Relaxed structures: Fm-3m Ag(111) on Pnma SrH2(001)

7 cells of Ag(111) on 2 of SrH2(001), with [12-3] along [1-10]; the film is strained by +0.3% and −4.5% in the plane and +1.9% along its normal. The learned potential PET-MAD placed the film on the substrate, for up to three pairs of terminations. DFT then relaxed up to 6 Å on each side of the interface, with the rest of the substrate held and the rest of the film rigid, and the same atoms of each slab alone.

The interface (35 Ag, 40 H and 20 Sr atoms), relaxed in r2SCAN+rVV10:
95
Lattice="3.8313 6.319 0 -3.8313 6.319 0 0 0 43.2" pbc="T T F"
H -2.866 6.107 7.458
H 0.965 6.107 7.458
H -0.958 2.343 7.908
Sr -0.955 4.748 7.853
Sr 2.876 4.748 7.853
H -0.958 8.662 7.908
H 0.958 4.014 9.092
H 0.957 10.333 9.092
Sr 0.959 1.609 9.246
Sr 0.959 7.928 9.246
H -0.961 6.146 9.873
H 2.87 6.146 9.873
H -0.96 3.001 10.876
H -0.96 9.32 10.876
Sr -2.873 4.798 11.348
Sr 0.958 4.798 11.348
H -2.873 7.244 11.622
H 0.958 7.244 11.622
H -0.958 5.398 12.646
H 2.873 5.398 12.646
Sr -0.958 7.832 12.948
Sr 2.873 7.832 12.948
H 0.958 3.328 13.426
H 0.958 9.647 13.426
H -2.873 6.488 14.473
H 0.958 6.488 14.473
Sr -0.958 4.673 14.951
Sr -0.958 10.992 14.951
H -0.958 2.239 15.253
H -0.958 8.558 15.253
H 0.958 4.08 16.289
H 0.958 10.399 16.289
Sr 0.958 1.646 16.591
Sr 0.958 7.965 16.591
H -0.958 6.15 17.069
H 2.873 6.15 17.069
H -0.958 2.991 18.116
H -0.958 9.31 18.116
Sr -2.873 4.806 18.594
Sr 0.958 4.806 18.594
H -2.873 7.24 18.896
H 0.958 7.24 18.896
H -0.962 5.384 19.914
H 2.876 5.368 19.933
Sr -0.953 7.832 20.184
Sr 2.866 7.82 20.179
H 0.955 9.661 20.713
H 0.955 3.293 20.82
H 0.952 6.422 21.574
H -2.871 6.48 21.623
Sr -1.017 4.719 22.258
Sr -0.889 11.011 22.287
H -1.03 2.316 22.402
H -0.904 8.634 22.44
Sr 0.926 1.785 23.557
Sr 0.96 7.758 23.626
H 0.917 4.362 23.71
H 1.079 10.23 23.835
H 3.066 6.363 24.029
H -1.165 6.474 24.095
Ag 0.633 4.741 25.633
Ag -2.243 3.869 25.746
Ag 3.307 5.782 25.894
Ag -1.515 6.576 26.007
Ag -1.084 9.306 26.248
Ag -0.044 2.179 26.414
Ag 1.137 7.486 26.518
Ag -0.884 4.862 28.209
Ag 1.837 5.751 28.515
Ag -3.119 6.672 28.463
Ag 0.223 10.319 28.475
Ag 1.267 3.103 28.655
Ag -0.464 7.575 28.66
Ag 2.339 8.527 28.727
Ag -0.329 3.353 30.945
Ag 2.407 4.256 30.945
Ag -2.519 5.159 30.945
Ag 0.218 6.061 30.945
Ag 2.955 6.964 30.945
Ag -1.971 7.867 30.945
Ag 0.765 8.77 30.945
Ag 0.257 1.82 33.329
Ag -1.933 3.626 33.329
Ag 0.804 4.528 33.329
Ag -1.385 6.334 33.329
Ag 1.351 7.236 33.329
Ag -0.838 9.042 33.329
Ag -0.291 11.75 33.329
Ag 1.383 3.006 35.742
Ag -0.807 4.811 35.742
Ag 1.93 5.714 35.742
Ag -2.996 6.617 35.742
Ag -0.259 7.519 35.742
Ag 2.477 8.422 35.742
Ag 0.288 10.228 35.742

The slab of Pnma SrH2(001) alone (40 H and 20 Sr atoms), relaxed in r2SCAN+rVV10:
60
Lattice="3.8313 6.319 0 -3.8313 6.319 0 0 0 30.24" pbc="T T F"
H -2.866 6.107 6.795
H 0.965 6.107 6.795
H -0.958 2.343 7.245
Sr -0.955 4.748 7.19
Sr 2.876 4.748 7.19
H -0.958 8.662 7.245
H 0.958 4.014 8.429
H 0.957 10.333 8.429
Sr 0.959 1.609 8.583
Sr 0.959 7.928 8.583
H -0.961 6.146 9.211
H 2.87 6.146 9.211
H -0.96 3.001 10.213
H -0.96 9.32 10.213
Sr -2.873 4.798 10.685
Sr 0.958 4.798 10.685
H -2.873 7.244 10.959
H 0.958 7.244 10.959
H -0.958 5.398 11.983
H 2.873 5.398 11.983
Sr -0.958 7.832 12.285
Sr 2.873 7.832 12.285
H 0.958 3.328 12.763
H 0.958 9.647 12.763
H -2.873 6.488 13.81
H 0.958 6.488 13.81
Sr -0.958 4.673 14.288
Sr -0.958 10.992 14.288
H -0.958 2.239 14.59
H -0.958 8.558 14.59
H 0.958 4.08 15.626
H 0.958 10.399 15.626
Sr 0.958 1.646 15.928
Sr 0.958 7.965 15.928
H -0.958 6.15 16.407
H 2.873 6.15 16.407
H -0.958 2.991 17.454
H -0.958 9.31 17.454
Sr -2.873 4.806 17.932
Sr 0.958 4.806 17.932
H -2.873 7.24 18.234
H 0.958 7.24 18.234
H -0.958 5.39 19.28
H 2.873 5.39 19.28
Sr -0.958 7.842 19.53
Sr 2.873 7.842 19.53
H 0.957 3.318 20.054
H 0.956 9.639 20.054
H -2.876 6.493 21.01
H 0.956 6.493 21.01
Sr -0.961 4.706 21.634
Sr -0.959 11.025 21.633
H -0.961 2.294 21.803
H -0.959 8.612 21.803
H 0.955 3.976 23.009
Sr -2.876 7.889 23.021
Sr 0.956 7.885 23.023
H 0.955 10.291 23.01
H -0.962 6.511 23.458
H 2.873 6.511 23.459

The strained slab of Fm-3m Ag(111) alone (35 Ag atoms), relaxed in r2SCAN+rVV10:
35
Lattice="3.8313 6.319 0 -3.8313 6.319 0 0 0 23.04" pbc="T T F"
Ag 0.101 1.915 6.729
Ag -2.092 3.723 6.728
Ag 0.65 4.624 6.727
Ag -1.54 6.43 6.723
Ag 1.196 7.333 6.725
Ag -0.995 9.138 6.721
Ag -0.447 11.847 6.724
Ag 1.239 3.091 9.137
Ag -0.953 4.899 9.135
Ag 1.787 5.801 9.138
Ag -3.141 6.702 9.136
Ag -0.402 7.605 9.134
Ag 2.332 8.51 9.136
Ag 0.144 10.314 9.134
Ag -0.356 3.367 11.521
Ag 2.381 4.27 11.521
Ag -2.545 5.173 11.521
Ag 0.192 6.075 11.521
Ag 2.928 6.978 11.521
Ag -1.998 7.881 11.521
Ag 0.739 8.783 11.521
Ag 0.23 1.834 13.905
Ag -1.959 3.639 13.905
Ag 0.777 4.542 13.905
Ag -1.412 6.347 13.905
Ag 1.325 7.25 13.905
Ag -0.865 9.056 13.905
Ag -0.317 11.764 13.905
Ag 1.356 3.019 16.319
Ag -0.833 4.825 16.319
Ag 1.904 5.728 16.319
Ag -3.022 6.63 16.319
Ag -0.286 7.533 16.319
Ag 2.451 8.436 16.319
Ag 0.262 10.241 16.319
